Relaxed structures: amorphous Al50Sc50 oxide

A learned potential made each cell by melting and quenching, and DFT then relaxed it at 0 K.

A cell of the glass, with its volume free (Al20O60Sc20), relaxed in r2SCAN+rVV10:
100
Lattice="10.5906 0 0 0 10.5906 0 0 0 10.5906" pbc="T T T"
O 4.654 2.663 0.167
O 7.61 4.818 0.308
O 10.219 5.704 0.315
Sc 9.971 9.29 0.324
O 1.647 3.779 0.527
Sc 5.366 8.826 0.5
Al 8.869 1.388 0.901
O 7.249 2.085 0.936
O 4.654 0.095 0.979
O 4.158 5.628 1.165
Sc 2.458 0.074 1.294
O 9.695 2.814 1.478
O 8.805 10.416 1.671
Sc 2.682 7.045 1.761
Al 0.788 2.986 1.87
Al 9.972 6.32 1.944
O 9.514 7.981 1.873
O 6.748 8.256 1.859
Sc 8.038 3.896 2.014
Sc 5.13 1.767 2.136
O 1.32 1.374 2.236
O 2.004 8.887 2.172
O 1.039 6.203 2.463
Al 8.224 8.99 2.465
O 4.352 8.181 2.566
O 6.263 3.72 2.924
Sc 4.595 4.804 2.938
O 9.031 5.336 3.029
O 3.436 0.382 3.185
O 3.79 3.01 3.164
Al 3.228 9.27 3.419
O 6.288 1.034 3.529
O 1.136 3.621 3.479
Al 5.911 8.143 3.47
Al 1.493 5.276 3.88
O 3.142 5.924 3.89
Sc 2.291 1.877 4.077
O 7.514 9.052 4.066
O 8.707 2.735 4.366
O 5.724 6.638 4.382
Sc 6.72 2.784 4.711
Al 6.627 10.413 4.723
O 5.144 9.357 4.845
Sc 9.203 4.805 5.028
O 2.622 8.773 4.984
O 0.29 0.795 5.096
O 0.544 5.61 5.287
O 7.216 4.576 5.53
Al 9.581 1.835 5.624
Sc 3.829 6.965 5.644
Al 6.9 6.268 5.679
O 2.815 0.64 5.834
O 8.58 6.717 5.813
O 7.089 0.972 5.939
Sc 1.051 9.808 6.04
Al 3.877 9.84 6.062
O 5.273 2.851 6.226
O 2.333 3.14 6.282
O 10.04 3.436 6.472
O 3.088 5.613 6.745
Sc 1.17 4.695 6.905
O 5.852 6.715 7.046
Al 5.859 1.464 7.089
O 3.647 8.4 7.162
O 9.254 1.147 7.305
Al 2.279 1.651 7.279
Sc 4.06 3.945 7.34
O 0.484 8.314 7.252
O 7.463 9.021 7.302
O 4.939 10.571 7.328
Sc 9.104 7.722 7.519
O 1.667 10.579 7.908
Al 9.805 2.656 8.08
Sc 5.535 8.698 8.09
O 3.654 2.169 8.356
O 0.909 2.288 8.454
Sc 8.067 10.469 8.54
O 0.169 5.122 8.626
Al 6.409 6.083 8.639
O 6.492 1.602 8.704
O 8.132 6.232 8.655
Sc 2.176 8.594 8.775
O 5.422 4.667 8.931
O 8.653 3.424 9.104
O 2.906 4.562 9.21
O 9.142 8.881 9.258
Al 0.924 0.712 9.417
Sc 4.666 0.676 9.597
O 5.31 7.108 9.637
O 3.848 9.305 9.602
Al 9.039 5.081 9.682
O 6.381 9.778 9.657
Sc 6.631 3.213 9.965
Al 4.071 5.758 9.985
O 9.773 0.787 10.051
Al 2.982 2.952 10.077
Al 1.242 5.236 10.065
O 2.344 6.777 10.21
O 2.401 1.283 10.295
O 1.194 9.669 10.277

A cell of the glass, with its volume free (Al20O60Sc20), relaxed in r2SCAN+rVV10:
100
Lattice="10.4522 0 0 0 10.4522 0 0 0 10.4522" pbc="T T T"
O 5.143 4.84 0.129
O 10.185 6.303 0.411
Al 6.367 0.982 0.561
Sc 1.035 7.844 0.555
Sc 3.624 6.163 0.728
O 2.362 4.405 0.787
O 7.934 5.033 0.816
O 7.12 7.596 0.91
Sc 5.472 8.747 1.04
O 2.453 9.156 1.101
Sc 3.241 0.544 1.191
O 9.851 9.197 1.198
O 7.3 2.269 1.354
O 4.484 2.429 1.452
Sc 0.88 3.083 1.638
Sc 6.537 4.057 1.746
O 6.93 10.196 1.724
Al 9.266 5.663 1.782
O 1.578 1.262 1.996
O 1.955 6.78 2.114
O 4.541 7.38 2.171
Sc 8.219 8.633 2.204
O 0 4.679 2.75
O 4.308 9.996 2.67
O 9.776 2.201 2.845
O 4.999 4.94 2.84
Al 4.276 3.318 2.996
Sc 2.805 8.455 2.963
O 8.651 6.777 3.11
Sc 0.277 0.4 3.177
O 7.889 4.184 3.328
Sc 7.615 1.504 3.351
O 2.562 3.49 3.364
Sc 1.784 5.481 3.549
Al 5.159 6.571 3.699
O 0.864 8.974 3.713
O 8.703 10.093 3.778
O 5.486 2.493 3.938
Al 9.53 3.572 4.147
O 6.145 8.28 4.104
Al 5.029 9.664 4.217
Al 7.963 5.65 4.341
O 3.482 6.561 4.344
O 6.21 0.363 4.849
O 1.634 1.04 4.766
Al 2.102 2.719 4.904
O 3.46 9.158 4.95
O 8.642 2.224 4.984
O 6.363 5.944 5.04
O 0.828 6.574 5
Al 0.193 8.192 5.114
O 0.726 3.744 5.211
Sc 7.659 9.424 5.307
O 9.148 5.007 5.416
Al 5.238 1.855 5.582
O 3.554 3.094 5.841
Al 2.519 10.441 5.878
O 9.111 8.107 5.997
Sc 2.869 7.289 6.059
Al 0.344 5.258 6.202
O 4.083 0.731 6.38
O 1.353 8.819 6.371
Al 8.313 1.968 6.647
O 6.554 2.468 6.678
O 2.242 5.49 6.671
Al 5.956 6.112 6.755
O 8.101 0.208 6.874
O 4.686 7.294 6.919
Al 3.314 4.218 7.179
O 5.038 4.74 7.421
O 1.73 0.58 7.531
O 9.448 2.561 7.842
O 10.324 5.88 7.831
O 7.193 6.64 7.911
Sc 9.059 7.426 7.929
O 5.7 9.656 8.028
Al 6.038 3.401 8.065
Al 1.508 9.354 8.058
O 3.171 9.045 8.346
Al 4.721 8.257 8.382
Al 7.274 10.249 8.37
Sc 4.003 0.603 8.478
O 2.272 3.716 8.54
O 4.782 2.436 8.726
Sc 0.871 2.02 8.78
O 7.289 4.06 9.017
O 0.321 8.72 9.115
O 8.28 9.022 9.103
O 7.245 1.156 9.468
Sc 0.971 5.201 9.537
Sc 8.618 2.753 9.781
O 2.244 6.698 9.824
O 10.006 0.963 9.861
O 2.628 1.452 9.896
Sc 6.698 6.044 9.938
O 4.997 7.432 9.888
Al 9.602 9.766 10.008
Sc 3.67 3.267 10.194
O 0.046 3.451 10.265
O 4.932 0.07 10.441
